Relaxed structures from a DFT study of randomly placed Si atoms on Al sites in Al (Fm-3m); 5.8 per 100 lattice sites

They can include metastable forms, forms that only their symmetry keeps from distorting, and reference structures, such as a clean host or a free molecule. Many lattices were held, and may come from another functional. Learned potentials proposed many of the starting structures, and made any amorphous part.

A periodic cell (196 Al and 12 Si atoms), relaxed in PBEsol with the lattice free:
208
Lattice="3.932 -9.95 9.9852 4.0752 -8.0712 -12.1504 13.9466 5.9846 -0.0591" pbc="T T T"
Al 12.011 -6.05 -10.172
Al 14.019 -4.058 -10.189
Al 18.008 -4.078 -10.208
Al 15.998 -2.065 -10.195
Al 6.062 -8.061 -10.139
Al 8.046 -6.047 -10.136
Al 9.953 -3.977 -10.063
Al 10.034 -10.056 -8.16
Al 12.005 -8.071 -8.166
Al 14 -6.06 -8.185
Al 17.999 -6.069 -8.2
Al 16.001 -4.06 -8.171
Al 12.002 -4.045 -8.158
Al 14.007 -2.058 -8.156
Al 15.998 -0.061 -8.155
Al 6.044 -10.056 -8.147
Al 8.047 -8.057 -8.132
Al 4.046 -8.049 -8.128
Al 6.05 -6.05 -8.113
Al 10.016 -6.056 -8.142
Si 8.001 -4.086 -8.09
Al 10.026 -12.04 -6.189
Al 12.025 -10.089 -6.196
Si 10.026 -8.057 -6.16
Al 14 -8.069 -6.178
Al 17.987 -8.06 -6.193
Al 11.989 -6.064 -6.155
Al 15.992 -6.055 -6.178
Al 13.989 -4.053 -6.156
Al 17.995 -4.056 -6.166
Al 9.998 -4.034 -6.166
Al 6.035 -12.029 -6.133
Al 8.024 -10.032 -6.14
Al 6.03 -8.047 -6.112
Al 4.026 -6.047 -6.086
Al 8.022 -6.05 -6.126
Al 2.04 -4.043 -6.067
Al 6.027 -4.049 -6.093
Al 8.039 -2.064 -6.139
Al 11.995 -2.042 -6.143
Al 15.993 -2.046 -6.14
Al 14.006 -0.051 -6.122
Al 10.013 -14.022 -4.173
Al 12.01 -12.029 -4.182
Al 15.986 -12.043 -4.177
Al 17.978 -10.058 -4.183
Al 10.005 -10.026 -4.17
Al 13.997 -10.044 -4.165
Al 11.993 -8.048 -4.169
Al 15.99 -8.045 -4.164
Al 19.962 -8.043 -4.197
Al 9.995 -6.041 -4.151
Al 17.985 -6.033 -4.173
Al 8.006 -12.014 -4.149
Si 6.008 -10.025 -4.122
Al 4.027 -8.029 -4.094
Al 7.998 -8.041 -4.137
Al 6.009 -6.036 -4.097
Al 13.986 -6.043 -4.148
Al 4.014 -4.034 -4.079
Al 8.003 -4.029 -4.102
Al 11.984 -4.034 -4.144
Al 15.982 -4.036 -4.142
Al 6.027 -2.032 -4.077
Al 9.981 -2.037 -4.105
Al 13.996 -2.023 -4.131
Al 8.002 -0.046 -4.081
Al 11.989 -0.038 -4.102
Si 15.99 -0.046 -4.113
Al 13.991 1.942 -4.104
Al 9.998 -16.018 -2.165
Al 11.991 -14.01 -2.158
Al 15.965 -14.016 -2.168
Al 10 -12.012 -2.152
Al 13.979 -12.025 -2.155
Si 17.954 -12.036 -2.199
Al 15.979 -10.035 -2.158
Al 19.944 -10.045 -2.198
Al 17.952 -8.037 -2.165
Al 17.966 -4.031 -2.163
Al 8.005 -14.017 -2.14
Al 6.006 -12.008 -2.132
Al 7.987 -10.019 -2.142
Al 11.99 -10.034 -2.143
Al 6.005 -8.027 -2.112
Al 9.989 -8.021 -2.14
Al 13.989 -8.046 -2.133
Al 3.998 -6.011 -2.079
Al 7.988 -6.019 -2.109
Al 11.977 -6.023 -2.13
Al 15.971 -6.043 -2.137
Al 6.011 -4.006 -2.082
Al 9.97 -4.013 -2.112
Al 13.971 -4.024 -2.129
Al 4.013 -2.018 -2.057
Si 7.981 -2.019 -2.09
Al 11.97 -2.026 -2.103
Al 15.963 -2.011 -2.13
Al 9.966 -0.034 -2.083
Al 13.983 -0.029 -2.1
Al 11.964 1.975 -2.077
Al 13.965 3.969 -2.084
Al 2.017 -4.036 -2.049
Al 6.008 -0.023 -2.046
Si 11.96 -11.975 -0.191
Al 15.959 -12.017 -0.17
Al 17.935 -10.021 -0.184
Al 19.943 -8.024 -0.181
Al 17.934 -6.035 -0.156
Al 7.997 -16.003 -0.139
Al 10.014 -13.996 -0.13
Al 7.998 -12.009 -0.122
Al 5.989 -10.007 -0.104
Al 9.981 -10.016 -0.131
Al 13.97 -10.037 -0.134
Al 3.982 -7.988 -0.085
Al 7.988 -8.01 -0.103
Al 11.976 -8.025 -0.125
Si 15.946 -8.034 -0.136
Al 5.983 -6.004 -0.086
Al 9.974 -6.011 -0.101
Al 13.967 -6.031 -0.126
Al 3.985 -4.02 -0.054
Al 7.973 -3.999 -0.09
Al 11.962 -4.02 -0.099
Al 15.951 -4.016 -0.137
Al 5.986 -2.008 -0.057
Al 9.955 -2.006 -0.092
Al 13.963 -2.011 -0.101
Al 7.969 -0.017 -0.055
Al 11.959 -0.013 -0.079
Si 15.943 -0.026 -0.122
Al 13.957 1.974 -0.081
Al 11.944 3.996 -0.056
Al 2.002 -2.006 -0.026
Al 0 -0.002 0
Al 3.992 0.006 -0.025
Al 5.976 2.021 -0.004
Al 9.957 1.989 -0.047
Al 15.94 -10.007 1.847
Al 17.926 -8.014 1.834
Al 7.989 -14 1.889
Al 5.989 -12.004 1.909
Al 10.016 -12.025 1.859
Si 13.999 -11.961 1.879
Al 7.986 -10.005 1.904
Al 11.989 -10.044 1.86
Al 5.979 -7.993 1.919
Al 9.973 -8.003 1.904
Al 13.957 -8.016 1.868
Al 3.97 -5.991 1.939
Al 7.967 -5.987 1.923
Al 11.955 -6.011 1.904
Al 15.938 -6.016 1.859
Al 9.95 -4.003 1.928
Al 13.939 -4.011 1.898
Al 17.932 -4.013 1.869
Al 11.942 -2.007 1.919
Al 15.935 -2.003 1.883
Al 13.948 -0.004 1.908
Al 1.981 -4 1.963
Al 5.974 -3.995 1.962
Al 3.981 -1.989 1.976
Al 7.956 -2.007 1.955
Al 5.965 0.008 1.979
Al 9.938 -0.01 1.96
Al 11.942 1.994 1.953
Al 7.98 -11.986 3.906
Al 5.976 -9.984 3.932
Al 9.968 -9.998 3.893
Al 13.938 -9.994 3.877
Al 7.966 -7.974 3.926
Al 11.943 -7.997 3.896
Al 15.935 -8 3.871
Al 5.963 -5.979 3.942
Al 13.933 -6 3.9
Al 17.923 -6.001 3.872
Al 9.932 -5.942 3.939
Si 7.91 -3.998 3.921
Al 11.929 -3.995 3.937
Al 15.923 -3.994 3.893
Al 13.928 -1.992 3.92
Al 11.924 -0.008 3.949
Al 15.916 0.01 3.918
Al 3.972 -7.981 3.955
Al 3.962 -3.973 3.975
Al 9.914 -2.044 3.968
Al 5.965 -11.981 5.932
Al 7.962 -9.973 5.928
Al 9.94 -7.967 5.924
Al 13.913 -7.98 5.908
Al 11.92 -5.97 5.93
Al 15.918 -5.992 5.906
Al 7.966 -5.922 5.933
Al 13.916 -3.985 5.934
Al 17.907 -3.985 5.901
Al 15.91 -1.98 5.924
Al 5.964 -7.959 5.953
Al 3.956 -5.961 5.981
Si 9.962 -3.963 6.009
Al 11.918 -1.994 5.962
Al 11.915 -7.966 7.938
Al 15.894 -3.978 7.938
Al 5.946 -9.963 7.955
Al 3.942 -7.957 7.985
Al 7.94 -7.951 7.95
Al 9.927 -5.956 7.954
Al 13.893 -5.96 7.954

A periodic cell (196 Al and 12 Si atoms), relaxed in PBEsol with the lattice free:
208
Lattice="4.0039 -7.9966 -11.9996 -12.0203 4.0013 -8.0047 8.0243 12.0196 -4.0108" pbc="T T T"
Al -2.03 4.022 -22.012
Al -0.004 6.023 -22.012
Al -6.031 -1.96 -20.072
Si -4.069 4.004 -20.058
Al -4.015 0.04 -20.019
Al -2.035 2.077 -19.992
Al -0.012 4.022 -19.991
Al -2.032 5.955 -19.995
Al 2.008 6.026 -20.016
Al -0.002 8.018 -20.008
Al -6.015 -3.985 -18.021
Al -8.017 -1.985 -18.018
Al -4.021 -1.982 -18.023
Al -6.01 0.021 -18.029
Al -2.01 0.028 -18.014
Al 0 2.023 -18.008
Al 4.029 2.012 -17.987
Al -3.986 2.08 -18.04
Si -1.963 4.023 -17.971
Al 2.012 4.022 -18.009
Al 6.042 3.959 -17.982
Al -3.979 5.948 -18.037
Al 0.006 6.018 -18.011
Al 4.027 6.012 -18.015
Al -1.989 8.015 -18.017
Al 1.998 8.032 -18.017
Si -0.006 10.034 -18.013
Al -4.01 -3.995 -16.005
Si -0.01 -4.006 -16.007
Al -6.03 -1.991 -16.001
Al -2 -1.997 -16.007
Al 2.01 -2.011 -15.999
Al -8.016 0.004 -16.005
Al -4.009 0.02 -16.023
Al 0.007 0.002 -15.997
Al 4.017 0.006 -15.998
Al -6.009 2.012 -16.02
Al -1.998 2.017 -16.012
Al 2.007 2.012 -16.003
Si 5.981 2.016 -15.965
Al -3.997 4.011 -16.02
Al -0.006 4.02 -16.022
Al 4.014 4.007 -16.003
Al 8.005 3.963 -16.038
Al -1.997 6.012 -16.023
Al 2.007 6.019 -16.014
Al 6.021 6.006 -16.02
Al -3.999 8 -16.02
Al 0.007 8.032 -16.026
Al 4.016 8.019 -16.024
Al -1.989 10.018 -16.029
Al 2 10.025 -16.027
Al 0.005 -6.006 -14.011
Al -1.992 -4.002 -14.019
Al 2.003 -4.013 -14.015
Al -4.008 -1.995 -14.015
Al 0.013 -2.017 -14.024
Al 4.031 -1.99 -13.998
Al 7.994 -1.981 -14.01
Al -9.998 -0.006 -14.005
Al -6.031 0.003 -14.009
Al -2.005 0.009 -14.012
Al 2.032 -0.006 -13.99
Al 6.007 0.015 -14
Al -8.026 2.022 -14.004
Al -4.021 2.008 -14.007
Al 0.006 2.012 -14.005
Al 4.02 1.995 -14.002
Al 7.997 2.001 -14.022
Al -6.017 4.005 -14.01
Al -2.002 4.009 -14.009
Al 2.011 4.012 -14.008
Al 6.019 4.002 -14.018
Al 10.018 4.001 -14.005
Al -4.012 6.017 -14.01
Al 0.006 6.019 -14.017
Al 4.011 6.014 -14.01
Al 8.031 5.994 -14.021
Al -6.028 8.028 -14.01
Al -1.996 8.02 -14.02
Al 2.01 8.023 -14.019
Al 6.022 8.014 -14.022
Al -4.001 10.023 -14.023
Al 0.005 10.026 -14.02
Al 4.006 10.023 -14.017
Al -1.986 12.038 -14.024
Al 4.028 -4.014 -12.073
Al 1.999 -6.015 -12.011
Al 0.01 -4.004 -12.014
Al -2.006 -1.998 -12.012
Al 2.028 -1.991 -12.014
Al 6.002 -1.976 -12.027
Al -8.017 0.009 -12.006
Al -4.014 0.012 -12.007
Al 0.016 -0.001 -12.013
Si 4.013 0.017 -12.006
Al -10.003 2.018 -12.004
Al -6.034 2.009 -11.993
Al -1.999 2.007 -12.01
Al 2.02 1.993 -12.003
Al 6.008 1.988 -12.01
Al -8.039 4.011 -12.006
Al -4.013 4.01 -12.006
Al 0.01 4.007 -12.006
Al 4.01 4.002 -12.001
Al 8.023 3.993 -12.005
Al -6.025 6.016 -12.002
Al -1.994 6.01 -12.01
Al 2.009 6.015 -12.008
Al 6.022 6.006 -12.007
Al 10.044 6.01 -12.001
Al -4.011 8.021 -12.012
Al 0.013 8.018 -12.012
Al 4.017 8.02 -12.009
Al 8.033 8.016 -12.014
Al -6.039 10.034 -12.022
Al -2.001 10.026 -12.014
Al 2.01 10.024 -12.012
Al -4.008 12.02 -12.01
Al 0.008 12.037 -12.03
Al -1.989 14.023 -12.029
Al 2.012 -3.996 -10.011
Al 0.009 -1.994 -10.005
Al 4.012 -1.994 -10.022
Al -6.026 0.016 -10.004
Al -1.996 0.006 -10
Al 2.021 0.006 -10.013
Al 6 0.004 -10.03
Si -8.023 2.008 -10.011
Al -4.014 2.012 -9.999
Al 0.006 2.006 -10.002
Al 4.01 1.994 -10.012
Al -10.017 4.002 -10.011
Al -6.037 4.006 -10.007
Al -2 4.012 -10.002
Al 2.011 4.004 -9.99
Al 6.024 3.99 -10.005
Al -8.021 6.032 -10.012
Al -4.015 6.007 -9.995
Al 0.011 6.012 -9.994
Al 4.014 6.009 -10.001
Al 8.027 6.007 -10.007
Al -6.017 8.032 -10.001
Al -1.998 8.015 -9.998
Al 2.014 8.011 -10
Al 6.029 8.02 -10.005
Al -4.017 10.024 -10.003
Al 0.014 10.025 -10.009
Al 4.023 10.018 -10.003
Al -1.998 12.023 -10.007
Al 2.019 12.025 -10.012
Al 0.015 14.021 -10.02
Al -2.002 -1.997 -7.999
Al 2.01 -1.985 -7.988
Al -4.007 0.008 -8
Al 0.025 0.005 -7.987
Al 4.004 0.007 -7.998
Al -6.023 2.011 -8.018
Al -1.994 2.007 -7.99
Al 2.009 2.001 -7.982
Al 6.012 2.011 -8.012
Al -8.018 4.004 -8.024
Al -4.004 4.01 -7.996
Al 0.01 4.011 -7.988
Al 4.01 4.022 -7.981
Al -6.01 6.013 -8.005
Al -1.995 6.007 -7.994
Al 2.023 6.023 -7.964
Al 6.014 6.009 -8
Al -4.017 8.023 -7.998
Al 0.02 8.013 -7.99
Al 4.014 8.012 -7.991
Al 8.024 8.021 -8.011
Al -1.992 10.018 -7.998
Al 2.032 10.015 -7.996
Al 6.017 10.021 -7.997
Al 0.016 12.019 -8.004
Al 4.026 12.013 -8.001
Al 0.022 -1.986 -5.996
Al -1.992 0 -5.992
Si 1.999 0.02 -5.993
Al -4.001 2.009 -5.986
Al 0.025 2.005 -5.979
Al 3.987 1.998 -5.984
Al -6 4.002 -5.995
Al -1.994 4.005 -5.973
Al 2.016 4.02 -5.98
Al -4.001 6.001 -5.991
Al 0.018 6.009 -5.982
Si 4.025 6.033 -6.018
Al -1.991 8.009 -6.002
Al 6.004 8.007 -6.006
Al 2.038 8.056 -5.974
Si 4.056 10.006 -6.039
Al 8.023 10.021 -6.016
Al 6.03 12.023 -6.019
Al 0.013 0.013 -4.006
Al -5.997 1.999 -3.995
Al -1.998 2.013 -3.999
Al 4.003 4.032 -4.011
Al 2.03 6.025 -4.018
Al 3.982 8.056 -4.031
Al 6.005 10.016 -4.028
Al 1.986 2.027 -3.942
Al 0.03 3.986 -3.938
Si -0.028 1.943 -1.993
Si 2.051 4.05 -2.028
Al -0.001 0 -0.009

A periodic cell (196 Al and 12 Si atoms), relaxed in PBEsol with the lattice free:
208
Lattice="0.0497 7.9939 12.021 -0.0078 -11.9865 8.011 16.0277 0.0379 0.0412" pbc="T T T"
Al 12.012 0.034 0.052
Al 3.995 -1.98 2.015
Al 8.027 -1.968 2.019
Si 12.041 -1.959 2.021
Al 16.022 -1.958 2.046
Al 2.007 0.009 2.014
Al 6.017 0.036 2.016
Al 10.042 0.035 2.033
Al 14.017 0.019 2.046
Al 1.995 -5.977 4.021
Al 6.011 -5.987 4.03
Al 14.021 -5.952 4.041
Al 0.005 -3.977 4.025
Al 3.998 -3.989 4.028
Al 8.017 -3.979 4.028
Al 12.022 -3.953 4.023
Al 1.995 -1.996 4.03
Al 6.015 -1.979 4.026
Al 10.037 -1.97 4.013
Al 14.028 -1.962 4.038
Al 4.01 0.009 4.019
Al 8.033 0.036 4.02
Al 12.036 0.016 4.023
Al 2.01 2.006 4.015
Al 6.023 2.021 4.008
Al 10.044 2.032 4.022
Al 14.046 2.03 4.049
Al 16.03 0.029 4.061
Al 2.016 -7.979 6.029
Al 5.992 -7.97 6.045
Al 0.011 -5.986 6.014
Al 3.999 -5.977 6.044
Al 8.007 -5.992 6.044
Al 2.009 -3.974 6.039
Al 6.005 -3.987 6.037
Al 10.02 -3.981 6.042
Al 14.042 -3.949 6.046
Al 4.001 -2.01 6.041
Al 8.03 -1.984 6.026
Al 12.037 -1.967 6.037
Si 16.016 -1.95 6.024
Al 1.999 -0.015 6.027
Al 6.017 0.008 6.035
Al 10.033 0.023 6.032
Al 0.02 1.999 6.016
Al 4.024 2 6.026
Al 8.033 2.014 6.031
Al 12.042 2.017 6.035
Al 2.02 4.002 6.017
Al 14.055 4.029 6.046
Al 10.001 -7.969 6.052
Al 14.017 -7.952 6.053
Al 12.025 -5.959 6.052
Al 14.052 0.026 6.055
Al 3.994 -11.963 8.021
Al 8.01 -11.938 8.037
Al 2.011 -9.954 8.022
Al 5.991 -9.95 8.022
Al 0.014 -7.962 8.028
Si 4.005 -7.962 8.03
Si 7.942 -7.971 7.993
Al 2.029 -5.988 8.023
Al 5.993 -5.987 8.024
Al 0.023 -3.981 8.001
Si 4.043 -4.03 8.014
Al 8.014 -4.002 8.035
Al 2.017 -1.995 8.018
Al 6.013 -2.006 8.031
Al 10.026 -1.973 8.043
Al 14.052 -1.964 8.041
Al 0.039 -0.024 8.02
Al 4.009 -0.002 8.042
Al 8.033 0.009 8.04
Al 2.026 1.988 8.033
Al 6.031 2.008 8.032
Al 10.044 2.01 8.046
Al 0.033 4.012 8.03
Al 4.03 4.003 8.018
Al 8.038 4.014 8.033
Al 14.023 -9.95 8.062
Al 9.995 -9.899 8.071
Al 12.022 -7.961 8.077
Al 10.001 -6.028 8.07
Al 14.04 -5.948 8.056
Al 12.022 -3.965 8.053
Al 12.025 0.027 8.055
Al 14.048 2.029 8.059
Al 12.055 4.012 8.054
Al 0.001 -9.983 10.033
Al 3.995 -9.943 10.007
Al 8.045 -9.906 10.008
Al 1.952 -7.954 10.032
Al 6.012 -7.971 10.002
Al 3.996 -5.999 9.997
Al 8.048 -6.034 10.005
Si 16.029 -5.888 10.009
Al 2.033 -3.995 9.989
Al 6.014 -4.001 10.009
Al 10.038 -3.972 10.044
Al 14.045 -3.941 10.047
Al 0.038 -1.98 10.007
Al 4.008 -2.001 9.995
Al 8.036 -1.98 10.027
Si 2.031 0.019 10.031
Al 6.03 0.007 10.027
Si 9.992 0.02 10.003
Al 0.044 1.984 10.017
Al 4.02 2.002 10.022
Al 8.045 2.004 10.038
Al 2.019 4.011 10.017
Al 6.048 4.011 10.033
Al 10.057 4.004 10.049
Al 4.034 6.006 10.029
Al 8.063 6.015 10.049
Al 12.03 -9.95 10.055
Si 10.079 -7.962 10.091
Al 14.093 -7.931 10.078
Al 12.052 -5.965 10.059
Al 12.023 -1.913 10.071
Al 14.045 0.036 10.07
Al 12.035 1.972 10.076
Al 14.062 4.025 10.06
Al 12.067 6.019 10.06
Si 16.06 6.031 10.062
Al 4.001 -7.973 12.017
Al 8.046 -7.973 12.019
Al 12.046 -7.957 12.039
Al 1.959 -6.007 11.995
Al 6.025 -5.984 12.01
Al 10.047 -5.977 12.032
Al 14.105 -5.974 12.031
Al 0.026 -3.998 11.989
Al 4.01 -3.999 12.009
Al 8.044 -3.982 12.016
Al 12.063 -3.956 12.043
Al 2.03 -1.982 12
Al 6.033 -1.988 12.019
Al 10.071 -1.917 12.013
Al 0.039 0.005 12.007
Al 4.023 0.003 12.002
Al 8.06 0.015 12.019
Al 2.032 1.997 12.009
Al 6.05 2.007 12.029
Al 10.077 1.96 12.018
Al 4.043 4.013 12.028
Al 8.068 4.004 12.039
Al 16.065 4.048 12.05
Al 2.029 6.005 12.013
Al 6.061 6.015 12.033
Al 0.054 7.989 12.017
Si 0.012 -8.043 12.065
Al 14.053 -1.958 12.053
Si 12.098 0.027 12.091
Al 14.061 2.031 12.056
Al 12.06 4.023 12.067
Al 10.082 6.022 12.068
Al 14.066 6.027 12.064
Al 6.024 -7.978 14.026
Al 10.046 -7.969 14.039
Al 0.027 -6.01 14.016
Al 4.004 -5.986 14.021
Al 8.042 -5.977 14.034
Al 12.062 -5.966 14.046
Al 2.024 -3.996 14.016
Al 6.032 -3.982 14.031
Al 10.051 -3.958 14.034
Al 4.032 -1.987 14.021
Al 8.053 -1.976 14.028
Al 12.058 -1.955 14.044
Al 2.033 0.007 14.022
Al 6.053 0.013 14.029
Al 10.07 0.026 14.03
Al 14.056 0.037 14.046
Al 4.047 2.008 14.035
Al 8.067 2.017 14.039
Al 2.043 4.008 14.028
Al 6.063 4.014 14.037
Al 10.077 4.021 14.035
Al 14.06 -3.967 14.056
Al 16.055 -1.963 14.055
Al 12.064 2.025 14.051
Al 16.065 2.053 14.067
Al 14.059 4.047 14.059
Al 2.015 -5.987 16.043
Al 6.031 -5.981 16.039
Al 0.034 -4.009 16.036
Al 4.032 -3.98 16.037
Al 8.051 -3.972 16.049
Al 2.035 -1.997 16.031
Al 6.049 -1.976 16.046
Al 0.046 0.004 16.036
Al 4.043 0.011 16.043
Al 8.055 0.021 16.045
Al 10.056 -5.965 16.052
Al 14.065 -5.963 16.081
Al 12.056 -3.964 16.06
Al 10.053 -1.97 16.054
Al 14.065 -1.962 16.057
Al 12.061 0.033 16.066
Al 10.06 2.02 16.051
Al 2.021 -4 18.041
Al 6.046 -3.971 18.046
Al 0.047 -1.993 18.036
Al 10.055 -3.957 18.075
Al 14.076 -3.974 18.078
Al 4.041 -1.977 18.055
Al 8.051 -1.963 18.057
Al 12.059 -1.967 18.077
